Relaxed structures from a DFT study of an O vacancy near the interface of amorphous HfO2 on amorphous InGaZnO4

They can include metastable forms and reference structures, such as a clean host or a free molecule. Learned potentials proposed many of the starting structures, and made any amorphous part.

A reaction's end (Ga20H2Hf40In20O159Zn20), relaxed in r2SCAN:
261
Lattice="11 0 0 0 11 0 0 0 26.3517" pbc="T T T"
O 7.857 1.036 0.055
O 6.045 8.392 0.122
In 1.721 9.305 0.232
O 4.394 5.694 0.446
O 5.173 0.078 0.459
Ga 0.884 4.331 0.714
O 3.435 8.256 0.67
In 9.516 2.162 0.872
O 10.389 5.596 0.903
Zn 5.234 2.015 0.985
O 0.208 7.963 1.118
O 7.631 9.775 1.536
Zn 6.981 7.501 1.605
O 7.186 5.427 1.693
In 4.838 9.561 1.818
O 0.746 10.295 1.849
In 1.888 1.04 1.902
In 9.7 9.564 1.852
O 0.773 2.847 1.991
O 1.851 5.364 1.986
Zn 7.265 0.596 2.063
O 3.664 2.153 2.194
Ga 8.998 5.514 2.245
In 3.643 6.597 2.205
O 6.619 2.425 2.349
O 8.79 7.459 2.312
Ga 0.653 6.766 2.468
O 9.255 0.868 2.639
O 9.229 3.665 2.642
O 5.36 7.749 2.793
O 3.203 10.444 2.834
Zn 2.95 3.769 2.905
Zn 6.177 4.213 2.884
O 1.983 7.825 3.134
O 5.848 10.862 3.397
O 4.505 4.886 3.475
O 10.464 5.935 3.65
Ga 1.614 9.616 3.576
Zn 4.233 0.939 3.71
Zn 8.139 2.458 3.832
In 0.107 3.849 3.786
O 10.333 9.307 3.926
O 1.228 0.63 4.091
O 7.669 6.002 4.533
In 9.127 7.617 4.517
In 10.194 0.396 4.585
O 1.995 4.003 4.595
In 5.792 7.196 4.763
Ga 6.839 10.393 4.845
O 6.777 3.278 5.028
O 3.677 6.833 4.965
O 7.295 8.665 4.997
O 8.171 0.694 5.224
O 10.201 2.649 5.197
O 3.743 1.742 5.388
O 2.066 9.448 5.439
In 3.646 4.818 5.56
Ga 7.268 4.82 5.885
In 2.022 0.643 6.085
Zn 5.432 2.176 6.059
Ga 3.002 8.027 6.137
O 5.977 0.105 6.332
O 5.644 5.61 6.329
O 9.921 7.545 6.474
O 10.962 10.77 6.494
O 4.76 8.485 6.728
Zn 0.392 8.828 6.763
Ga 10.635 3.082 6.938
Ga 7.74 1.002 7.079
O 0.077 4.793 7.429
O 8.343 4.915 7.387
O 1.819 7.464 7.412
Ga 4.878 10.16 7.478
O 1 1.951 7.605
O 3.275 4.524 7.588
Ga 9.765 6.124 7.581
O 6.464 2.272 7.7
Zn 5.569 6.975 7.732
O 3.145 10.754 7.708
O 9.191 2.193 7.762
Zn 1.738 5.643 8.099
O 8.46 10.62 8.066
In 10.401 0.423 8.439
O 7.212 7.28 8.691
O 0.597 9.571 8.834
In 7.802 3.495 8.919
O 5.751 10.431 9.052
Zn 2.022 2.316 9.157
Ga 4.201 4.564 9.266
O 4.518 6.468 9.266
O 10.269 6.705 9.322
In 7.574 9.206 9.251
Ga 2.376 10.032 9.256
Zn 5.503 1.425 9.427
O 3.934 2.707 9.545
O 6.102 4.503 10.015
O 3.641 8.933 9.995
O 2.394 5.437 10.109
Ga 10.907 8.364 10.065
O 2.144 0.501 10.286
O 7.171 1.999 10.277
O 10.088 0.955 10.407
Ga 3.159 7.173 10.545
O 9.037 3.998 10.571
In 6.335 6.617 10.566
O 9.282 9.053 10.6
Ga 9.634 5.723 10.765
O 1.344 2.798 10.94
O 1.393 7.936 11.08
O 6.505 8.792 11.08
Ga 4.944 9.876 11.069
O 5.061 0.707 11.292
In 8.304 0.69 11.358
Zn 0.641 0.64 11.559
In 3.389 1.874 11.56
Ga 1.708 4.449 11.632
O 8.196 6.458 11.63
Zn 6.735 3.373 11.704
O 10.997 5.251 11.909
O 4.547 6.778 11.884
O 3.5 3.955 12.131
In 9.851 3.269 12.446
In 8.595 8.482 12.548
O 0.253 9.968 12.554
O 4.275 9.456 12.756
O 7.925 2.215 12.883
Ga 4.442 5.269 12.905
Ga 1.069 8.359 12.964
O 8.049 10.539 13.017
O 6.179 4.58 13.148
O 10.779 1.599 13.185
O 2.646 1.055 13.314
O 2.029 6.705 13.424
O 10.399 7.515 13.423
Zn 5.543 8.295 13.485
O 1.189 3.959 13.592
Zn 7.759 5.819 13.709
O 7.241 7.658 13.844
O 9.402 4.639 14.017
Zn 10.279 10.758 13.952
Hf 0.239 5.752 14.107
Zn 3.339 10.376 14.109
Hf 1.438 2.158 14.46
Hf 7.415 0.994 14.616
O 4.214 5.522 14.741
O 1.927 8.913 14.669
O 5.666 2.294 15.036
Hf 2.988 7.18 15.264
O 4.731 8.234 15.308
Hf 5.671 4.269 15.402
O 8.972 10.928 15.375
O 0.676 0.363 15.487
O 8.434 2.404 15.723
O 7.353 5.245 15.689
O 6.101 10.854 15.706
O 2.87 2.689 15.831
O 1.463 5.854 15.841
H 10.143 5.99 15.753
O 0.098 2.82 15.939
O 3.367 10.8 16.012
Hf 9.161 4.268 16.21
Hf 4.529 1.327 16.506
Hf 10.011 1.173 16.579
Hf 1.409 9.809 16.638
Hf 5.865 9.047 16.775
O 7.54 8.069 16.901
O 10.928 8.396 16.914
O 2.503 7.947 17.114
O 5.329 4.192 17.308
Hf 1.731 3.398 17.466
O 10.826 4.478 17.554
Hf 0.534 6.556 17.59
H 9.639 6.761 17.594
O 10.457 10.626 17.829
O 5.124 7.395 17.897
O 5.829 1.443 18.028
O 8.267 4.573 17.975
Hf 9.131 8.68 18.047
O 3.431 2.268 18.241
Hf 6.773 6.118 18.195
O 9.327 2.022 18.282
O 2.264 10.31 18.327
O 5.095 9.894 18.519
O 2.097 5.127 18.554
O 7.955 10.361 18.579
O 0.981 2.063 18.671
Hf 3.547 8.484 18.981
Hf 5.183 3.186 19.152
Hf 9.86 3.827 19.316
O 8.043 7.191 19.268
O 10.61 5.972 19.468
Hf 9.606 0.444 19.605
O 1.602 7.695 19.562
Hf 6.303 0.207 19.735
Hf 2.534 0.848 19.663
O 5.813 5.237 19.688
O 10.024 8.755 19.918
O 6.805 2.449 20.154
O 4.519 1.246 20.351
Hf 1.423 5.694 20.418
O 0.445 0.139 20.58
O 8.625 4.759 20.555
O 4.221 7.546 20.631
O 2.945 9.877 20.587
O 9.643 2.224 20.755
O 4.106 3.808 20.783
O 0.475 3.965 20.765
O 8.092 0.152 20.936
Hf 9.258 6.697 20.926
Hf 0.78 9.084 21.007
O 2.24 1.931 21.401
O 5.958 9.893 21.426
Hf 4.679 5.686 21.591
Hf 7.532 3.48 21.707
O 0.194 7.014 21.77
Hf 0.345 2.18 21.869
O 7.889 7.823 21.883
O 2.567 5.919 22.033
Hf 4.154 9.19 22.236
Hf 4.101 2.3 22.312
O 6.526 5.165 22.275
Hf 7.862 9.766 22.403
O 10.051 9.533 22.541
O 2.068 8.676 22.589
O 4.016 0.185 22.825
O 6.14 2.381 22.859
O 8.978 5.657 22.877
O 5.08 7.357 23.07
O 4.157 4.255 23.212
O 8.683 2.883 23.265
O 0.605 0.771 23.452
O 0.376 3.348 23.52
Hf 1.526 6.96 23.468
Hf 7.248 6.699 23.553
O 8.5 0.089 24.015
O 7.226 8.735 24.132
O 3.243 2.08 24.281
Hf 9.688 4.396 24.341
Hf 10.384 10.387 24.355
O 3.943 9.234 24.501
O 6.106 0.28 24.556
Hf 7.275 1.984 24.579
O 0.096 5.994 24.615
O 2.954 6.32 24.722
Hf 4.109 0.211 24.854
O 5.884 5.816 24.878
O 0.604 8.605 24.879
Hf 1.189 2.038 24.997
Hf 4.005 4.339 25.177
O 8.473 6.32 25.281
Hf 4.582 7.403 25.314
O 8.243 3.579 25.629
O 5.569 3.039 25.708
Hf 7.262 10.007 25.789
O 10.77 0.791 25.908
O 10.748 3.337 25.93
Hf 10.146 7.249 25.872
O 9.291 9.228 25.903
O 2.265 3.663 26.004
O 2.369 0.364 26.11
Zn 6.881 4.845 26.235

A reaction's end (Ga20Hf40In20O159Zn20), relaxed in r2SCAN:
259
Lattice="11 0 0 0 11 0 0 0 26.3517" pbc="T T T"
O 7.88 1.034 0.013
O 6.082 8.377 0.089
In 1.745 9.293 0.252
O 5.186 0.066 0.432
O 4.408 5.691 0.432
Ga 0.882 4.332 0.716
O 3.47 8.255 0.661
In 9.517 2.177 0.892
O 10.367 5.571 0.881
Zn 5.251 2.011 0.991
O 0.252 7.937 1.112
O 7.625 9.79 1.516
Zn 7.002 7.526 1.623
O 7.199 5.446 1.706
In 4.856 9.576 1.826
O 0.759 10.291 1.829
In 1.887 1.046 1.917
In 9.709 9.587 1.859
O 0.76 2.845 1.975
O 1.859 5.371 1.971
Zn 7.291 0.606 2.076
O 3.673 2.159 2.175
In 3.668 6.59 2.217
O 6.665 2.439 2.299
Ga 9.008 5.526 2.265
O 8.831 7.488 2.264
Ga 0.689 6.776 2.491
O 9.29 0.83 2.599
O 9.239 3.665 2.648
O 5.375 7.767 2.785
O 3.21 10.451 2.818
Zn 2.982 3.769 2.926
Zn 6.205 4.211 2.913
O 2.022 7.838 3.131
O 5.855 10.882 3.384
O 4.519 4.91 3.455
O 10.474 5.948 3.638
Ga 1.624 9.622 3.586
Zn 4.233 0.943 3.71
In 0.128 3.858 3.793
Zn 8.164 2.477 3.86
O 10.378 9.312 3.918
O 1.239 0.635 4.068
O 7.681 6.044 4.471
In 9.151 7.643 4.518
In 10.209 0.405 4.587
O 2.015 4.03 4.593
In 5.797 7.243 4.773
Ga 6.85 10.425 4.839
O 6.758 3.332 4.972
O 3.685 6.841 4.99
O 7.321 8.701 4.967
O 8.176 0.745 5.185
O 10.211 2.653 5.19
O 3.739 1.767 5.367
O 2.096 9.466 5.444
In 3.679 4.821 5.584
Ga 7.288 4.867 5.828
Zn 5.426 2.217 6.043
In 2.031 0.665 6.077
Ga 3.03 8.05 6.163
O 5.996 0.143 6.323
O 5.679 5.654 6.335
O 9.957 7.575 6.466
O 10.989 10.793 6.487
O 4.794 8.521 6.73
Zn 0.413 8.861 6.761
Ga 10.636 3.116 6.934
Ga 7.763 1.037 7.063
O 8.379 4.954 7.308
O 0.122 4.829 7.376
O 1.853 7.526 7.465
Ga 4.916 10.198 7.484
O 1 1.973 7.617
O 3.29 4.527 7.635
Ga 9.802 6.146 7.57
O 6.463 2.301 7.678
Zn 5.641 7.027 7.743
O 3.185 10.826 7.719
O 9.198 2.221 7.759
O 8.495 10.636 8.019
Zn 1.76 5.682 8.086
In 10.404 0.469 8.437
O 7.279 7.313 8.722
In 7.735 3.601 8.843
O 0.622 9.648 8.873
Zn 2.157 2.375 9.048
O 5.784 10.461 9.071
Ga 2.414 10.085 9.24
Ga 4.24 4.614 9.298
O 4.569 6.53 9.279
O 10.355 6.709 9.313
In 7.637 9.253 9.286
Zn 5.57 1.463 9.422
O 3.985 2.724 9.589
Ga 10.96 8.357 10.036
O 3.668 8.987 10.005
O 6.097 4.545 10.093
O 2.47 5.493 10.146
O 9.236 4.082 10.213
O 2.17 0.54 10.328
O 7.224 2.141 10.277
O 10.06 0.972 10.494
In 6.385 6.64 10.579
Ga 3.218 7.229 10.553
O 9.337 8.992 10.628
O 1.377 2.931 10.825
Ga 9.664 5.766 10.765
O 1.439 7.966 11.094
O 6.524 8.789 11.132
Ga 4.977 9.896 11.069
O 5.16 0.721 11.317
In 8.047 0.617 11.371
Zn 0.689 0.328 11.542
In 10.363 2.877 11.457
In 3.449 1.845 11.581
Ga 1.848 4.521 11.648
O 8.215 6.371 11.699
Zn 6.687 3.36 11.798
O 0.005 5.133 11.893
O 4.591 6.798 11.942
O 3.597 3.933 12.13
In 8.601 8.408 12.549
O 0.225 9.913 12.66
O 4.252 9.495 12.76
Ga 4.492 5.272 12.937
O 7.519 2.009 12.963
Ga 1.058 8.31 12.961
O 10.72 1.633 13.113
O 8.144 10.45 13.069
O 2.585 1.037 13.301
O 6.208 4.594 13.302
O 2.077 6.656 13.371
O 10.427 7.428 13.366
Zn 5.501 8.258 13.422
O 1.311 3.919 13.586
Zn 10.052 10.813 13.845
Zn 7.727 5.865 13.934
O 7.21 7.685 13.896
Hf 0.272 5.655 13.97
Zn 3.258 10.34 14.112
Hf 1.309 2.101 14.417
Hf 7.259 0.932 14.644
O 9.461 5.056 14.588
O 1.841 8.826 14.707
O 4.104 5.429 14.777
O 5.515 2.228 15.132
Hf 2.93 7.123 15.235
O 4.664 8.15 15.278
O 8.827 10.854 15.426
O 0.556 0.271 15.477
Hf 5.561 4.2 15.455
O 5.908 10.772 15.713
O 8.289 2.323 15.753
O 1.258 5.925 15.796
O 2.739 2.567 15.873
O 7.209 5.2 15.899
O 10.987 2.729 15.962
O 3.19 10.701 16.029
Hf 9.073 4.07 16.296
Hf 9.916 1.056 16.555
Hf 4.399 1.217 16.552
Hf 5.802 8.964 16.734
Hf 1.299 9.749 16.654
O 7.51 8.041 16.917
O 2.435 7.865 17.138
O 10.715 8.125 17.097
O 5.202 4.188 17.369
Hf 1.654 3.309 17.479
O 10.81 4.539 17.479
Hf 0.786 6.539 17.726
O 10.449 10.556 17.832
O 5.077 7.352 17.898
O 5.755 1.422 18.031
O 8.289 4.574 18.056
Hf 6.729 6.041 18.142
O 9.313 2.042 18.246
Hf 9.003 8.719 18.153
O 3.343 2.192 18.274
O 2.177 10.264 18.333
O 5.073 9.876 18.484
O 2.111 5.051 18.581
O 7.957 10.411 18.575
O 0.883 2.071 18.755
Hf 3.551 8.476 19.009
Hf 5.119 3.159 19.169
O 8.105 7.117 19.178
Hf 9.89 3.841 19.319
O 10.614 6 19.405
Hf 9.617 0.494 19.61
O 1.622 7.633 19.569
Hf 6.274 0.23 19.746
Hf 2.492 0.803 19.708
O 5.827 5.202 19.7
O 9.98 8.736 19.976
O 6.778 2.421 20.13
O 4.489 1.232 20.366
Hf 1.441 5.674 20.503
O 0.432 0.121 20.589
O 8.664 4.743 20.583
O 4.231 7.541 20.635
O 2.952 9.869 20.583
O 9.638 2.239 20.751
O 4.063 3.812 20.793
O 0.452 3.993 20.797
O 8.106 0.161 20.922
Hf 9.269 6.681 20.941
Hf 0.728 9.082 21.061
O 2.216 1.931 21.41
O 5.964 9.9 21.414
Hf 4.7 5.676 21.613
Hf 7.523 3.455 21.689
O 0.212 6.965 21.766
O 7.876 7.813 21.829
Hf 0.33 2.188 21.905
O 2.59 5.93 22.071
Hf 4.09 2.297 22.331
O 6.548 5.148 22.273
Hf 4.159 9.185 22.256
Hf 7.878 9.756 22.385
O 10.106 9.495 22.535
O 2.065 8.672 22.582
O 4.013 0.175 22.821
O 6.132 2.368 22.827
O 9.001 5.699 22.881
O 5.1 7.352 23.062
O 4.175 4.254 23.22
O 8.671 2.904 23.262
O 0.597 0.775 23.445
O 0.38 3.361 23.524
Hf 1.527 6.974 23.526
Hf 7.261 6.701 23.551
O 8.528 0.065 23.974
O 7.263 8.731 24.1
O 3.239 2.069 24.269
Hf 9.68 4.407 24.362
Hf 10.39 10.382 24.379
O 6.121 0.273 24.528
O 3.961 9.225 24.484
Hf 7.252 2.004 24.592
O 0.095 5.995 24.63
O 2.962 6.325 24.727
Hf 4.117 0.206 24.86
O 5.897 5.808 24.866
O 0.622 8.591 24.885
Hf 1.194 2.027 25.011
Hf 4.019 4.335 25.193
O 8.472 6.307 25.278
Hf 4.604 7.399 25.332
O 8.232 3.591 25.63
O 5.561 2.998 25.672
Hf 7.272 10.012 25.779
O 10.779 0.774 25.897
O 10.745 3.323 25.919
Hf 10.145 7.244 25.905
O 9.303 9.224 25.899
O 2.263 3.668 25.989
O 2.377 0.362 26.092
Zn 6.926 4.906 26.247
